Relaxed structures from a DFT study of interstitial H near the interface of Si3N4 on the polar faces of Al0.25Ga0.75N

They can include metastable forms and reference structures, such as a clean host or a free molecule. Learned potentials proposed many of the starting structures, and made any amorphous part.

A periodic cell (Al40Ga110H43N292Si100, net moment 1 μB), relaxed in HSE06:
585
Lattice="11.0371 11.4701 0 -11.9201 11.4701 0 -0.3003 -0.2072 23.7841" pbc="T T T"
H -4.202 10.327 0.022
H 7.344 10.295 -0.002
N -1.27 1.21 0.498
N 0.044 6.632 0.535
N -1.712 12.67 0.473
N -0.393 18.097 0.535
N -2.303 4.412 0.685
N 4.322 11.076 0.741
N -2.738 15.877 0.682
N 0.761 3.527 0.845
N 2.13 8.9 0.842
N -0.912 9.68 0.827
N -7.161 11.078 0.777
N -4.919 13.452 0.806
N 6.562 13.45 0.795
N -8.072 14.19 0.841
N 3.402 14.177 0.825
N 0.318 14.989 0.838
N -5.821 16.5 0.767
N 5.639 16.491 0.757
N 1.688 20.372 0.848
N -1.348 21.154 0.827
N -3.173 7.372 0.917
N -6.231 8.041 0.916
N 5.254 8.042 0.909
N -3.605 18.844 0.915
N 3.107 5.808 0.965
N -4.004 10.422 1.006
N 7.485 10.417 0.99
N -10.274 11.891 0.965
N 1.203 11.883 0.958
N 2.662 17.274 0.962
Ga -3.168 13.969 1.246
Ga -1.336 7.856 1.333
Al -2.223 10.969 1.317
Al 9.261 10.971 1.322
Ga 8.313 13.969 1.251
Ga -1.772 19.329 1.33
Al 0.416 1.683 1.368
Ga -0.522 4.874 1.397
Ga -3.649 5.573 1.438
Ga 1.793 7.051 1.374
Al 0.842 10.187 1.422
Ga -5.374 11.748 1.432
Ga 6.114 11.737 1.407
Ga -8.547 12.367 1.438
Ga 2.933 12.353 1.429
Al -0.028 13.146 1.357
Ga -6.22 14.665 1.403
Ga 5.255 14.655 1.398
Ga -0.96 16.342 1.395
Ga -4.077 17.047 1.441
Ga 1.351 18.521 1.375
Al 0.404 21.663 1.425
Ga 2.589 4.096 1.462
Al 4.771 6.271 1.454
Ga -4.488 8.633 1.544
Ga 6.998 8.634 1.538
Ga -7.573 9.332 1.498
Ga 3.91 9.332 1.481
Ga 2.144 15.562 1.456
Al 4.322 17.739 1.456
N -2.248 10.937 3.235
N 9.232 10.938 3.238
N 0.363 1.758 3.281
N -2.684 2.516 3.257
N -0.513 4.847 3.31
N -1.376 7.84 3.293
N 0.863 10.074 3.328
N -0.08 13.225 3.272
N -3.123 13.986 3.255
N -0.951 16.317 3.308
N -1.813 19.312 3.292
N 0.423 21.547 3.332
N 2.579 4.055 3.408
N -3.654 5.547 3.362
N -6.65 6.329 3.375
N 4.831 6.33 3.374
N 1.735 7.113 3.37
N 6.953 8.615 3.447
N -7.578 9.323 3.423
N 3.902 9.323 3.409
N -5.389 11.677 3.377
N 6.091 11.673 3.359
N -8.421 12.427 3.386
N 3.059 12.422 3.375
N -6.252 14.794 3.361
N 5.224 14.79 3.353
N 2.138 15.522 3.402
N -4.089 17.019 3.366
N 1.295 18.583 3.371
N -4.528 8.614 3.452
Ga -1.377 1.243 3.944
Al 3.045 5.83 3.919
Ga -0.93 9.646 3.93
Ga -10.228 11.918 3.919
Ga 1.25 11.915 3.912
Ga -1.819 12.712 3.942
Ga -4.917 13.485 3.931
Ga 6.56 13.48 3.925
Al 2.601 17.299 3.918
Ga -1.37 21.118 3.932
Ga 0.807 3.523 3.968
Ga -2.275 4.288 3.95
Ga -0.031 6.608 3.992
Ga -3.148 7.341 3.976
Al -6.261 8.079 4.015
Al 5.22 8.081 4.009
Al 2.143 8.854 3.992
Ga -4.022 10.435 3.971
Ga 7.458 10.434 3.967
Ga -7.131 11.144 4.038
Ga 4.352 11.141 4.028
Ga -8.012 14.227 3.991
Ga 3.465 14.222 3.984
Ga 0.364 14.99 3.963
Ga -2.713 15.758 3.95
Al -5.827 16.528 3.975
Al 5.648 16.525 3.974
Ga -0.472 18.079 3.992
Ga -3.585 18.814 3.976
Al 1.7 20.325 3.998
N 3 5.843 5.847
N 2.557 17.313 5.846
N -1.381 1.227 5.896
N 0.774 3.544 5.923
N -2.228 4.299 5.9
N -0.032 6.558 5.942
N -3.144 7.359 5.912
N -6.286 8.129 5.894
N 5.193 8.13 5.889
N -9.314 8.852 5.899
N 2.166 8.851 5.894
N -0.944 9.65 5.88
N -4.055 10.455 5.922
N 7.423 10.455 5.92
N -10.225 11.931 5.893
N 1.254 11.93 5.886
N -1.823 12.697 5.894
N -4.931 13.429 5.903
N 6.546 13.426 5.898
N -8.024 14.221 5.932
N 3.453 14.219 5.926
N 0.333 15.014 5.918
N -2.668 15.771 5.9
N -5.812 16.514 5.86
N 5.665 16.512 5.858
N -0.473 18.029 5.942
N -3.584 18.831 5.913
N -1.384 21.121 5.884
N -7.109 11.13 5.988
N 4.37 11.128 5.98
Ga -2.717 2.497 6.511
Ga 2.569 4.051 6.521
Al -0.498 4.8 6.524
Ga -3.606 5.557 6.497
Ga -6.706 6.32 6.513
Ga 4.774 6.321 6.513
Al 1.722 7.093 6.488
Ga -1.367 7.873 6.532
Ga -4.503 8.644 6.504
Ga 6.976 8.644 6.503
Al -7.585 9.365 6.524
Al 3.895 9.364 6.519
Ga -10.647 10.146 6.549
Ga 0.832 10.145 6.543
Ga -2.267 10.916 6.543
Ga 9.211 10.916 6.544
Al -5.372 11.684 6.532
Al 6.106 11.682 6.53
Ga -3.157 13.97 6.513
Ga -6.251 14.729 6.533
Ga 5.226 14.727 6.529
Ga 2.127 15.521 6.518
Al -0.938 16.273 6.522
Ga -4.046 17.029 6.497
Al 1.28 18.565 6.49
Ga -1.807 19.344 6.535
Ga 0.385 1.737 6.559
Ga -8.467 12.435 6.565
Ga 3.012 12.433 6.558
Ga -0.056 13.207 6.553
N -0.493 4.787 8.419
N -3.655 5.552 8.433
N 1.721 7.093 8.378
N -4.536 8.626 8.448
N 6.941 8.626 8.447
N -7.561 9.33 8.414
N 3.918 9.327 8.409
N -5.386 11.687 8.436
N 6.091 11.685 8.434
N -0.932 16.262 8.418
N -4.096 17.025 8.433
N 1.28 18.568 8.38
N 0.411 1.698 8.53
N -2.725 2.5 8.453
N 2.607 4.006 8.481
N -6.655 6.317 8.472
N 4.823 6.314 8.473
N -1.378 7.91 8.473
N -10.637 10.191 8.522
N 0.841 10.19 8.516
N -2.27 10.915 8.494
N 9.207 10.914 8.496
N -8.501 12.471 8.527
N 2.977 12.47 8.52
N -0.028 13.171 8.524
N -3.165 13.974 8.455
N -6.292 14.754 8.491
N 5.185 14.754 8.486
N 2.165 15.479 8.478
N -1.819 19.382 8.476
Ga -2.285 4.307 9.031
Al -5.377 5.033 9.047
Ga -0.044 6.6 9.022
Ga -3.169 7.358 9.016
Al -6.26 8.092 9.026
Al 5.218 8.088 9.027
Ga -2.724 15.782 9.03
Al -5.816 16.503 9.05
Ga -0.483 18.074 9.026
Ga -3.611 18.83 9.017
Ga -1.397 1.234 9.113
Ga 0.839 3.514 9.13
Ga 3.017 5.813 9.087
Ga -9.329 8.859 9.113
Ga 2.149 8.855 9.103
Ga -4.055 10.409 9.084
Ga 7.422 10.408 9.085
Ga -7.171 11.134 9.064
Ga 4.305 11.132 9.059
Ga -1.836 12.707 9.107
Ga -4.942 13.47 9.092
Ga 6.535 13.469 9.087
Al -8.026 14.228 9.102
Al 3.451 14.228 9.096
Ga 0.397 14.988 9.126
Ga 2.575 17.287 9.085
Ga -0.924 9.692 9.188
Al -10.207 11.923 9.169
Al 1.271 11.923 9.161
Ga -1.365 21.164 9.193
N -5.359 5.002 10.94
N -0.03 6.635 10.945
N -3.144 7.378 10.924
N -6.273 8.091 10.914
N 5.202 8.082 10.914
N -5.797 16.47 10.943
N -3.586 18.853 10.925
N -2.293 4.306 10.956
N 2.955 5.837 11.033
N -4.054 10.411 11.047
N 7.42 10.411 11.05
N -7.218 11.049 11.004
N 4.254 11.044 10.999
N -1.859 12.768 11.05
N -8.024 14.235 11.002
N 3.452 14.237 10.995
N -2.73 15.787 10.953
N 2.515 17.317 11.03
N -0.465 18.115 10.95
N -1.421 1.291 11.059
N 0.811 3.493 11.126
N -9.309 8.811 11.083
N 2.167 8.802 11.071
N -10.239 11.921 11.093
N 1.236 11.921 11.084
N -4.887 13.451 11.063
N 6.586 13.453 11.056
N 0.369 14.97 11.122
N -0.93 9.752 11.208
N -1.371 21.226 11.213
Ga -0.52 4.859 11.525
Ga -6.703 6.279 11.545
Ga -0.959 16.34 11.529
Al 0.345 1.705 11.649
Al -2.705 2.573 11.584
Ga -3.626 5.617 11.582
Ga 4.773 6.266 11.552
Ga -1.389 7.896 11.603
Ga -4.501 8.596 11.563
Ga 6.972 8.594 11.566
Al -7.559 9.269 11.602
Al 3.915 9.26 11.596
Ga -5.461 11.638 11.593
Ga 6.012 11.641 11.583
Al -0.095 13.181 11.64
Al -3.14 14.053 11.578
Ga -6.257 14.699 11.629
Ga 5.218 14.702 11.62
Ga -4.066 17.093 11.585
Ga -1.831 19.371 11.604
Al 1.657 7.066 11.667
Ga -8.451 12.437 11.704
Ga 3.024 12.437 11.695
Al 1.22 18.546 11.68
Ga 2.594 4.055 11.782
Ga -2.355 11.029 11.751
Ga 9.119 11.023 11.761
Ga 2.152 15.532 11.768
Ga -10.546 10.12 11.877
Ga 0.933 10.114 11.858
H 0.231 1.501 13.226
H -0.213 12.989 13.219
H -8.213 12.59 13.289
H 3.25 12.605 13.278
N -2.566 2.932 13.395
N -6.48 6.12 13.44
N 4.993 6.092 13.448
N -5.835 11.491 13.425
N 5.637 11.526 13.412
N -2.989 14.426 13.384
N -0.699 5.183 13.451
N -3.417 5.76 13.497
N 1.371 7.143 13.536
N -1.501 7.8 13.495
N -4.508 8.278 13.451
N 6.959 8.274 13.453
N 4.035 8.677 13.548
N -1.135 16.681 13.457
N -3.853 17.247 13.5
N -1.944 19.293 13.495
N -7.436 8.699 13.556
N 2.487 15.772 13.643
N 0.936 18.635 13.553
N 2.933 4.268 13.66
N -6.362 14.605 13.731
N 5.111 14.623 13.728
N -9.931 9.839 13.835
N 1.553 9.822 13.806
N -2.912 11.483 13.802
N 8.543 11.463 13.833
H -0.036 4.518 13.878
Si -2.344 4.555 13.932
H -7.23 9.633 13.946
H 4.24 9.607 13.945
H -5.394 14.86 13.949
H 6.081 14.879 13.942
Si -2.777 16.045 13.933
H -0.471 16.016 13.879
Si -3.097 7.402 14.007
Si -6.003 7.625 14.038
Si 5.468 7.602 14.035
Si -3.537 18.89 14.013
Si -0.231 6.822 14.11
Si -0.672 18.325 14.123
Si -7.387 16.115 14.215
Si 4.086 16.146 14.194
H 0.432 2.637 14.313
Si 2.358 8.332 14.303
H -0.002 14.13 14.297
Si 1.926 19.827 14.321
H -2.173 10.991 14.354
H 9.278 10.971 14.39
Si 5.141 12.84 14.443
Si -4.532 11.198 14.488
Si 6.91 11.195 14.498
Si -6.327 12.82 14.453
Si -3.093 13.204 14.564
Si 8.373 13.187 14.588
N 0.537 3.382 15.01
N 0.101 14.868 15.003
Si 2.159 3.891 15.127
Si -10.608 10.599 15.141
Si 0.875 10.6 15.097
N -4.671 12.864 15.147
Si 1.714 15.401 15.111
N 6.787 12.856 15.179
N -10.418 12.271 15.409
N 1.057 12.276 15.357
N -0.829 10.655 15.519
N -2.285 4.314 15.599
N -2.722 15.799 15.6
N -1.269 22.116 15.572
N 5.661 7.631 15.744
N -3.025 7.848 15.714
N 4.156 11.953 15.734
N -8.564 14.203 15.71
N 2.907 14.236 15.686
N -3.47 19.352 15.715
N -1.396 1.832 15.773
N -5.8 7.665 15.75
N -4.893 10.186 15.79
N 6.455 10.163 15.754
N -7.269 11.943 15.772
N -1.834 13.318 15.764
N -0.398 6.77 15.864
N -7.238 16.299 15.947
N 4.229 16.345 15.92
N -0.846 18.286 15.877
Si -0.88 3.448 16.029
N 2.771 8.013 15.992
N -8.679 8.058 16.012
Si -1.311 14.938 16.023
Si -0.559 12.281 16.121
Si 2.547 12.675 16.107
Si -0.124 0.804 16.17
H -2.449 5.102 16.21
Si -8.91 12.645 16.154
H -2.879 16.591 16.206
N 1.484 16.74 16.25
N 1.93 5.234 16.259
Si -4.45 8.594 16.288
Si 6.995 8.591 16.277
Si -1.679 7.574 16.744
Si -7.113 7.945 16.746
Si 4.341 7.906 16.732
N 1.256 10.012 16.73
Si 5.134 10.831 16.718
N -10.216 10.019 16.777
Si -6.213 10.875 16.779
Si -7.397 14.808 16.841
Si 4.085 14.853 16.793
Si -2.132 19.084 16.772
H -5.512 13.528 16.924
H 6.003 13.588 16.906
Si 0.478 5.732 17.008
Si 2.978 16.89 17.048
Si 0.032 17.239 17.007
Si 3.422 5.382 17.062
Si -0.39 10.2 17.135
Si -0.83 21.677 17.196
H 8.199 10.953 17.344
Si 2.458 9.123 17.427
N 4.175 9.55 17.356
N -7.242 9.587 17.383
N -0.422 4.186 17.478
Si -8.977 9.169 17.461
N 5.258 13.903 17.531
N -0.855 15.688 17.467
N -6.236 13.831 17.579
H -4.658 6.038 17.703
H -5.096 17.497 17.691
N -1.191 8.912 17.782
N -0.596 11.786 17.846
N -9.326 12.818 17.804
N 2.12 12.834 17.754
N -1.635 20.397 17.849
N -0.156 0.326 17.904
N -2.07 6.426 17.941
N 4.032 6.699 17.95
N 7.066 8.741 17.975
N -4.399 8.774 18.005
N -5.075 11.598 18.033
N 3.061 15.49 18.042
N -2.507 17.906 17.952
N 3.607 18.186 17.951
N 3.491 3.998 18.065
N 6.142 11.549 18.094
H 1.532 12.114 18.144
H -9.895 12.088 18.202
N 0.606 6.741 18.431
N 0.17 18.224 18.446
H -3.147 13.618 18.48
Si 7.513 10.387 18.566
Si -3.534 5.991 18.654
Si -4.11 10.367 18.73
Si -3.983 17.476 18.654
Si -9.242 14.193 18.809
Si 2.277 14.191 18.764
Si -1.407 3.866 18.922
Si -1.856 15.37 18.908
Si -6.011 12.762 19.013
Si 5.287 12.898 19.01
N -2.263 13.685 18.976
N -1.821 2.192 19.062
N -3.101 4.442 19.232
Si -0.904 6.506 19.226
N -9.356 8.85 19.203
N 2.088 8.836 19.173
N -3.547 15.915 19.215
Si -1.338 17.979 19.239
Si -1.554 12.158 19.27
H 8.23 13.648 19.297
Si -1.091 0.654 19.354
N -2.497 10.675 19.351
Si 6.534 8.167 19.54
Si -1.368 9.297 19.482
Si -4.969 8.13 19.568
N 9.036 10.647 19.57
Si -1.777 20.77 19.575
Si 4.288 6.298 19.67
Si 3.834 17.769 19.67
N 1.316 3.024 19.848
Si 1.602 7.257 19.785
N -6.92 11.411 19.824
N 4.547 11.353 19.768
N 3.568 13.667 19.805
Si 1.168 18.742 19.796
N -0.53 4.978 19.932
N 0.991 14.507 19.873
N -0.949 16.432 19.93
N -8.083 13.767 19.98
N -6.487 16.39 20.028
N 4.982 16.393 20.031
N 2.574 5.867 20.131
N -3.974 6.863 20.101
N -6.574 7.934 20.123
N 4.922 7.947 20.098
N 6.692 9.805 20.092
N 2.136 17.339 20.127
N -4.412 18.353 20.093
N -1.572 7.773 20.165
N -4.825 9.756 20.174
N -5.511 13.968 20.224
N 5.996 13.993 20.222
N -1.99 19.225 20.204
Si -4.369 4.105 20.312
N 1.704 11.802 20.332
Si -4.803 15.536 20.299
N -0.022 9.899 20.43
Si 1.722 10.064 20.401
N -9.756 11.791 20.379
Si 1.138 4.656 20.476
Si -9.726 10.064 20.455
Si 0.73 16.138 20.477
N -0.415 21.332 20.527
Si 4.842 9.74 20.613
Si 3.346 12.138 20.634
Si 4.477 14.844 20.603
Si -7.014 14.852 20.612
Si -6.674 9.75 20.663
Si -8.126 12.212 20.665
Si 1.155 1.596 20.941
H -0.38 10.709 20.947
Si 0.703 13.068 20.909
N -0.918 12.421 20.986
H -0.776 22.144 21.041
N -0.443 0.92 21.074
Si -2.774 7.375 21.319
H 0.153 8.223 21.348
Si -3.225 18.845 21.322
N 0.701 7.366 21.402
N 0.285 18.818 21.419
H -0.245 19.69 21.384
N -8.306 9.889 21.538
N 3.165 9.926 21.477
Si 7.315 10.118 21.692
Si -4.195 10.093 21.77
N -3.528 11.748 22.016
N 7.957 11.768 22.046
N -4.565 15.798 22.039
N -4.14 4.35 22.05
N 0.784 4.833 22.189
N -1.928 6.029 22.213
N -3.259 8.744 22.175
N 8.2 8.745 22.169
N 5.569 10.162 22.211
N 4.031 15.112 22.236
N 0.353 16.288 22.188
N -2.365 17.489 22.216
N -5.92 10.156 22.264
H -4.336 12.297 22.326
N -7.828 12.418 22.342
N 3.648 12.421 22.296
N -7.399 15.122 22.269
Si -1.641 1.256 22.406
N 1.695 2.311 22.416
N -1.361 3.041 22.399
H -6.059 6.138 22.392
H 5.476 6.146 22.397
Si -2.097 12.728 22.378
N 1.228 13.743 22.41
N -1.803 14.503 22.387
Si -0.162 6.239 22.494
H 7.166 12.272 22.459
Si -0.597 17.699 22.494
Si -2.518 4.408 22.698
Si -2.955 15.875 22.693
Si -7.402 10.835 22.814
Si 4.092 10.83 22.774
Si -6.147 16.226 22.796
Si 5.3 16.224 22.788
Si 0.381 3.355 22.905
Si -8.478 13.89 22.904
Si 2.977 13.868 22.896
Si -0.066 14.813 22.899
H 1.889 8.679 23.606
H -1.263 9.453 23.589
H 1.457 20.152 23.612
H -1.698 20.931 23.589
H -3.524 7.33 23.692
H -6.504 7.887 23.681
H 4.99 7.88 23.674
H -3.961 18.806 23.69
